Computed properties of MgCuPCl (P4/mmm)

MgCuPCl was derived from MgCuAsBr (P4/mmm; itself a randomly generated crystal) by replacing As by P, then replacing Br by Cl.

We optimised the atoms and lattice with plane-wave PBE in VASP, keeping the symmetry. For comparison we relaxed it with the machine-learned potential PET-OMat-S.

Computing times, on virtual CPUs of a shared server
Method | k-points | One run
PBE (VASP) | 10×10×7 | 66 s on 1 CPU
PET-OMat-S | n/a | under 1 s on 1 CPU
One run is the wall time to compute the 4-atom cell from scratch, at fixed geometry with those k-points, plus any analysis of its bands, orbitals and charges, which differs between methods.

A machine-learned potential finds that this structure, once disturbed, distorts and gains at least 261 meV per atom. The density of states is a broadened average over interpolated bands, and can be 20% or more from the value at the Fermi level itself. The formation energy's elemental references include orthorhombic P. The Fermi velocity is from interpolated bands, which at times puts it 10 to 20% too low.

The crystal is tetragonal (P4/mmm). Its primitive cell in POSCAR format:
MgCuPCl
1.0
3.8119 0 0
0 3.8119 0
0 0 4.8907
Mg Cu P Cl
1 1 1 1
Direct
0 0 0
0.5 0.5 0.5
0.5 0.5 0
0 0 0.5

At 0 K, PET-OMat-S finds it unstable against strain.

Method | Formation energy (eV/atom) | Volume per atom (Å³) | Density of states at E_F (states/eV per atom) | Mean Fermi velocity (10⁵ m/s)
PBE | −0.380 | 17.77 | 0.68 | 3.7
PET-OMat-S | −0.433 | 17.65 | n/a | n/a

It has no band gap in PBE, and the states at the Fermi level are mainly Cu d and P p.